Relaxed surfaces of Mo6Ti10N15 (Im-3m)

Miller indices refer to the conventional cell with roughly a = 8.5 Å. A slab's termination, or an adsorbate's site, needn't be the most stable one. Unless it was free, the lattice is the bulk crystal's, which may come from another functional.

A (100) slab (12 Mo, 30 N and 20 Ti atoms), relaxed in r2SCAN with the first 31 atoms held:
62
Lattice="8.4822 0 0 0 8.4822 0 0 0 21.1646" pbc="T T F"
N 0 0 9.573
Ti 2.121 0 9.573
N 4.241 0 9.573
Ti 6.362 0 9.573
Ti 0 2.121 9.573
N 2.086 2.086 9.573
N 6.396 2.086 9.573
Mo 4.241 2.223 9.573
N 0 4.241 9.573
Mo 2.223 4.241 9.573
Mo 6.259 4.241 9.573
Mo 4.241 6.259 9.573
Ti 0 6.362 9.573
N 2.086 6.396 9.573
N 6.396 6.396 9.573
Mo 4.241 4.241 11.591
N 2.155 0 11.659
Ti 4.241 0 11.694
N 6.327 0 11.659
Ti 2.121 2.121 11.694
N 4.241 2.086 11.729
Ti 6.362 2.121 11.694
N 0 2.155 11.659
Ti 0 4.241 11.694
N 2.086 4.241 11.729
N 6.396 4.241 11.729
N 0 6.327 11.659
Ti 2.121 6.362 11.694
N 4.241 6.396 11.729
Ti 6.362 6.362 11.694
Mo 0 0 11.797
N 4.241 2.108 7.347
N 2.108 4.241 7.347
N 6.374 4.241 7.347
N 4.241 6.374 7.347
N 2.174 0 7.436
N 6.309 0 7.436
N 0 2.174 7.436
N 0 6.309 7.436
Mo 0 0 7.579
Ti 4.241 0 7.576
Ti 2.177 2.177 7.585
Ti 6.305 2.177 7.585
Ti 0 4.241 7.576
Mo 4.241 4.241 7.59
Ti 2.177 6.305 7.585
Ti 6.305 6.305 7.585
Mo 2.035 0 13.666
Mo 6.447 0 13.666
Mo 0 2.035 13.666
Ti 4.241 2.101 13.725
Ti 2.101 4.241 13.725
Ti 6.381 4.241 13.725
Mo 0 6.447 13.666
Ti 4.241 6.381 13.725
N 4.241 4.241 13.842
N 4.241 0 13.857
N 2.152 2.152 13.878
N 6.33 2.152 13.878
N 0 4.241 13.857
N 2.152 6.33 13.878
N 6.33 6.33 13.878

A (100) slab (12 Mo, 30 N and 20 Ti atoms), relaxed in r2SCAN with the first 31 atoms held:
62
Lattice="8.4822 0 0 0 8.4822 0 0 0 21.1646" pbc="T T F"
N 4.241 2.108 6.097
N 2.108 4.241 6.097
N 6.374 4.241 6.097
N 4.241 6.374 6.097
N 2.174 0 6.186
N 6.309 0 6.186
N 0 2.174 6.186
N 0 6.309 6.186
Mo 0 0 6.329
Ti 4.241 0 6.326
Ti 2.177 2.177 6.335
Ti 6.305 2.177 6.335
Ti 0 4.241 6.326
Mo 4.241 4.241 6.34
Ti 2.177 6.305 6.335
Ti 6.305 6.305 6.335
N 0 0 8.323
Ti 2.121 0 8.323
N 4.241 0 8.323
Ti 6.362 0 8.323
Ti 0 2.121 8.323
N 2.086 2.086 8.323
N 6.396 2.086 8.323
Mo 4.241 2.223 8.323
N 0 4.241 8.323
Mo 2.223 4.241 8.323
Mo 6.259 4.241 8.323
Mo 4.241 6.259 8.323
Ti 0 6.362 8.323
N 2.086 6.396 8.323
N 6.396 6.396 8.323
N 2.153 0 10.408
N 6.329 0 10.408
N 0 2.153 10.408
N 0 6.329 10.408
Mo 0 0 10.546
Ti 4.241 0 10.481
Ti 2.088 2.088 10.53
N 4.241 2.074 10.539
Ti 6.394 2.088 10.53
Ti 0 4.241 10.481
N 2.074 4.241 10.539
N 6.408 4.241 10.539
Ti 2.088 6.394 10.53
N 4.241 6.408 10.539
Ti 6.394 6.394 10.53
Mo 4.241 4.241 10.581
Mo 2.032 0 12.436
Mo 6.45 0 12.436
Mo 0 2.032 12.436
Mo 0 6.45 12.436
Ti 4.241 2.122 12.531
Ti 2.122 4.241 12.531
Ti 6.36 4.241 12.531
Ti 4.241 6.36 12.531
N 4.241 0 12.626
N 0 4.241 12.626
N 2.148 2.148 12.664
N 6.335 2.148 12.664
N 2.148 6.335 12.664
N 6.335 6.335 12.664
N 4.241 4.241 12.784

A (100) slab (12 Mo, 30 N and 20 Ti atoms), relaxed in r2SCAN with the first 31 atoms held:
62
Lattice="8.4822 0 0 0 8.4822 0 0 0 21.1646" pbc="T T F"
N 2.152 2.152 6.036
N 6.33 2.152 6.036
N 2.152 6.33 6.036
N 6.33 6.33 6.036
N 4.241 0 6.058
N 0 4.241 6.058
N 4.241 4.241 6.072
Mo 2.035 0 6.248
Mo 6.447 0 6.248
Mo 0 2.035 6.248
Ti 4.241 2.101 6.19
Ti 2.101 4.241 6.19
Ti 6.381 4.241 6.19
Mo 0 6.447 6.248
Ti 4.241 6.381 6.19
Mo 0 0 8.118
Ti 4.241 0 8.221
Ti 2.121 2.121 8.221
N 4.241 2.086 8.186
Ti 6.362 2.121 8.221
Ti 0 4.241 8.221
N 2.086 4.241 8.186
N 6.396 4.241 8.186
Ti 2.121 6.362 8.221
N 4.241 6.396 8.186
Ti 6.362 6.362 8.221
N 2.155 0 8.255
N 6.327 0 8.255
N 0 2.155 8.255
Mo 4.241 4.241 8.323
N 0 6.327 8.255
N 0 0 10.222
Ti 2.047 0 10.408
N 4.241 0 10.399
Ti 6.435 0 10.408
Ti 0 2.047 10.408
N 2.099 2.099 10.368
N 6.384 2.099 10.368
Mo 4.241 2.235 10.42
N 0 4.241 10.399
Mo 2.235 4.241 10.42
Mo 6.247 4.241 10.42
Mo 4.241 6.247 10.42
Ti 0 6.435 10.408
N 2.099 6.384 10.368
N 6.384 6.384 10.368
Mo 0 0 12.312
Ti 4.241 0 12.375
Ti 2.194 2.194 12.365
Ti 6.289 2.194 12.365
Ti 0 4.241 12.375
Mo 4.241 4.241 12.389
Ti 2.194 6.289 12.365
Ti 6.289 6.289 12.365
N 2.171 0 12.49
N 6.311 0 12.49
N 0 2.171 12.49
N 0 6.311 12.49
N 4.241 2.105 12.632
N 2.105 4.241 12.632
N 6.377 4.241 12.632
N 4.241 6.377 12.632

A (100) slab with H added as an adsorbate (1 H, 12 Mo, 30 N and 20 Ti atoms), relaxed in r2SCAN with the first 31 atoms held:
63
Lattice="8.4822 0 0 0 8.4822 0 0 0 21.1646" pbc="T T F"
N 2.152 2.152 6.036
N 6.33 2.152 6.036
N 2.152 6.33 6.036
N 6.33 6.33 6.036
N 4.241 0 6.058
N 0 4.241 6.058
N 4.241 4.241 6.072
Mo 2.035 0 6.248
Mo 6.447 0 6.248
Mo 0 2.035 6.248
Ti 4.241 2.101 6.19
Ti 2.101 4.241 6.19
Ti 6.381 4.241 6.19
Mo 0 6.447 6.248
Ti 4.241 6.381 6.19
Mo 0 0 8.118
Ti 4.241 0 8.221
Ti 2.121 2.121 8.221
N 4.241 2.086 8.186
Ti 6.362 2.121 8.221
Ti 0 4.241 8.221
N 2.086 4.241 8.186
N 6.396 4.241 8.186
Ti 2.121 6.362 8.221
N 4.241 6.396 8.186
Ti 6.362 6.362 8.221
N 2.155 0 8.255
N 6.327 0 8.255
N 0 2.155 8.255
Mo 4.241 4.241 8.323
N 0 6.327 8.255
N 0 0 10.196
Ti 2.019 0 10.422
N 4.241 0 10.397
Ti 6.463 0 10.421
Ti 0 2.019 10.422
N 2.098 2.098 10.371
N 6.385 2.098 10.371
Mo 4.241 2.234 10.417
N 0 4.241 10.397
Mo 2.234 4.241 10.417
Mo 6.248 4.241 10.417
Mo 4.241 6.248 10.417
N 2.098 6.385 10.371
N 6.385 6.385 10.371
Ti 0 6.463 10.421
Mo 0.001 0.001 12.423
Ti 4.241 0 12.367
Ti 2.188 2.188 12.37
Ti 6.294 2.188 12.37
Ti 0 4.241 12.367
Mo 4.241 4.241 12.379
Ti 2.188 6.294 12.37
Ti 6.294 6.294 12.37
N 2.184 0 12.484
N 6.299 0 12.483
N 0 2.184 12.484
N 0 6.299 12.483
N 4.241 2.107 12.621
N 2.107 4.241 12.621
N 6.375 4.241 12.622
N 4.241 6.375 12.622
H 0.001 0.001 14.15

A (100) slab with H added as an adsorbate (1 H, 12 Mo, 30 N and 20 Ti atoms), relaxed in r2SCAN with the first 31 atoms held:
63
Lattice="8.4822 0 0 0 8.4822 0 0 0 21.1646" pbc="T T F"
N 4.241 2.108 6.097
N 2.108 4.241 6.097
N 6.374 4.241 6.097
N 4.241 6.374 6.097
N 2.174 0 6.186
N 6.309 0 6.186
N 0 2.174 6.186
N 0 6.309 6.186
Mo 0 0 6.329
Ti 4.241 0 6.326
Ti 2.177 2.177 6.335
Ti 6.305 2.177 6.335
Ti 0 4.241 6.326
Mo 4.241 4.241 6.34
Ti 2.177 6.305 6.335
Ti 6.305 6.305 6.335
N 0 0 8.323
Ti 2.121 0 8.323
N 4.241 0 8.323
Ti 6.362 0 8.323
Ti 0 2.121 8.323
N 2.086 2.086 8.323
N 6.396 2.086 8.323
Mo 4.241 2.223 8.323
N 0 4.241 8.323
Mo 2.223 4.241 8.323
Mo 6.259 4.241 8.323
Mo 4.241 6.259 8.323
Ti 0 6.362 8.323
N 2.086 6.396 8.323
N 6.396 6.396 8.323
N 0 2.155 10.418
N 8.481 6.33 10.418
N 2.153 8.481 10.418
N 6.328 8.48 10.418
Mo 0 0.002 10.526
Ti 4.241 -0.001 10.471
Ti 2.086 2.086 10.53
N 4.241 2.077 10.533
Ti 6.395 2.086 10.529
Ti 0 4.241 10.47
N 2.076 4.24 10.533
N 6.407 4.24 10.532
Ti 2.09 6.392 10.529
N 4.24 6.407 10.532
Ti 6.39 6.391 10.527
Mo 4.242 4.244 10.592
Mo 2.027 0.001 12.456
Mo 6.456 0 12.455
Mo 0 2.027 12.456
Ti 4.241 2.133 12.525
Ti 2.134 4.24 12.525
Ti 6.349 4.241 12.525
Ti 4.239 6.347 12.526
Mo 0.001 6.457 12.454
N 4.241 0 12.615
N 0 4.241 12.614
N 2.153 2.153 12.661
N 6.329 2.153 12.66
N 2.153 6.329 12.66
N 6.329 6.329 12.658
N 4.242 4.24 12.799
H 0 -0.001 12.981

A (100) slab with N added as an adsorbate (12 Mo, 31 N and 20 Ti atoms), relaxed in r2SCAN with the first 31 atoms held:
63
Lattice="8.4822 0 0 0 8.4822 0 0 0 21.1646" pbc="T T F"
N 4.241 2.108 6.097
N 2.108 4.241 6.097
N 6.374 4.241 6.097
N 4.241 6.374 6.097
N 2.174 0 6.186
N 6.309 0 6.186
N 0 2.174 6.186
N 0 6.309 6.186
Mo 0 0 6.329
Ti 4.241 0 6.326
Ti 2.177 2.177 6.335
Ti 6.305 2.177 6.335
Ti 0 4.241 6.326
Mo 4.241 4.241 6.34
Ti 2.177 6.305 6.335
Ti 6.305 6.305 6.335
N 0 0 8.323
Ti 2.121 0 8.323
N 4.241 0 8.323
Ti 6.362 0 8.323
Ti 0 2.121 8.323
N 2.086 2.086 8.323
N 6.396 2.086 8.323
Mo 4.241 2.223 8.323
N 0 4.241 8.323
Mo 2.223 4.241 8.323
Mo 6.259 4.241 8.323
Mo 4.241 6.259 8.323
Ti 0 6.362 8.323
N 2.086 6.396 8.323
N 6.396 6.396 8.323
N 2.142 0.066 10.417
N 0.066 2.142 10.417
Ti 2.216 2.216 10.43
N 8.452 6.305 10.416
N 6.305 8.452 10.416
Ti 4.231 0.012 10.481
N 4.313 2.058 10.516
Ti 0.012 4.231 10.481
N 6.383 4.209 10.535
N 2.058 4.313 10.516
N 4.209 6.383 10.535
Ti 6.398 6.398 10.467
Mo 8.452 8.452 10.506
Ti 6.445 2.038 10.622
Mo 4.186 4.186 10.584
Ti 2.038 6.445 10.622
Mo 6.506 0.093 12.477
Mo 8.39 2.003 12.464
Ti 4.259 2.151 12.517
Ti 6.358 4.235 12.509
Ti 2.151 4.259 12.517
Ti 4.235 6.358 12.509
Mo 0.093 6.506 12.477
Mo 2.003 8.39 12.464
N 2.146 2.146 12.566
N 8.48 4.243 12.577
N 6.35 6.35 12.59
N 4.243 8.48 12.577
N 6.303 2.18 12.787
N 4.255 4.255 12.787
N 2.18 6.303 12.787
N 0.013 0.013 13.292

A (100) slab with N added as an adsorbate (12 Mo, 31 N and 20 Ti atoms), relaxed in r2SCAN with the first 31 atoms held:
63
Lattice="8.4822 0 0 0 8.4822 0 0 0 21.1646" pbc="T T F"
N 2.152 2.152 6.036
N 6.33 2.152 6.036
N 2.152 6.33 6.036
N 6.33 6.33 6.036
N 4.241 0 6.058
N 0 4.241 6.058
N 4.241 4.241 6.072
Mo 2.035 0 6.248
Mo 6.447 0 6.248
Mo 0 2.035 6.248
Ti 4.241 2.101 6.19
Ti 2.101 4.241 6.19
Ti 6.381 4.241 6.19
Mo 0 6.447 6.248
Ti 4.241 6.381 6.19
Mo 0 0 8.118
Ti 4.241 0 8.221
Ti 2.121 2.121 8.221
N 4.241 2.086 8.186
Ti 6.362 2.121 8.221
Ti 0 4.241 8.221
N 2.086 4.241 8.186
N 6.396 4.241 8.186
Ti 2.121 6.362 8.221
N 4.241 6.396 8.186
Ti 6.362 6.362 8.221
N 2.155 0 8.255
N 6.327 0 8.255
N 0 2.155 8.255
Mo 4.241 4.241 8.323
N 0 6.327 8.255
N 0 0 10.275
Ti 2.066 0 10.355
N 4.241 0 10.399
Ti 6.416 0 10.355
Ti 0 2.066 10.355
N 2.1 2.1 10.358
N 6.383 2.1 10.358
Mo 4.241 2.227 10.426
N 0 4.241 10.399
Mo 2.227 4.241 10.426
Mo 6.255 4.241 10.426
Mo 4.241 6.255 10.426
Ti 0 6.416 10.355
N 2.1 6.383 10.358
N 6.383 6.383 10.358
N 2.136 0 12.412
Ti 4.241 0 12.37
N 6.346 0 12.412
N 0 2.136 12.412
Ti 2.171 2.171 12.351
Ti 6.311 2.171 12.351
Ti 0 4.241 12.37
Mo 4.241 4.241 12.397
N 0 6.346 12.412
Ti 2.171 6.311 12.351
Ti 6.311 6.311 12.351
N 4.241 2.092 12.628
N 2.092 4.241 12.628
N 6.391 4.241 12.628
N 4.241 6.391 12.628
Mo 0 0 13.026
N 0 0 14.667
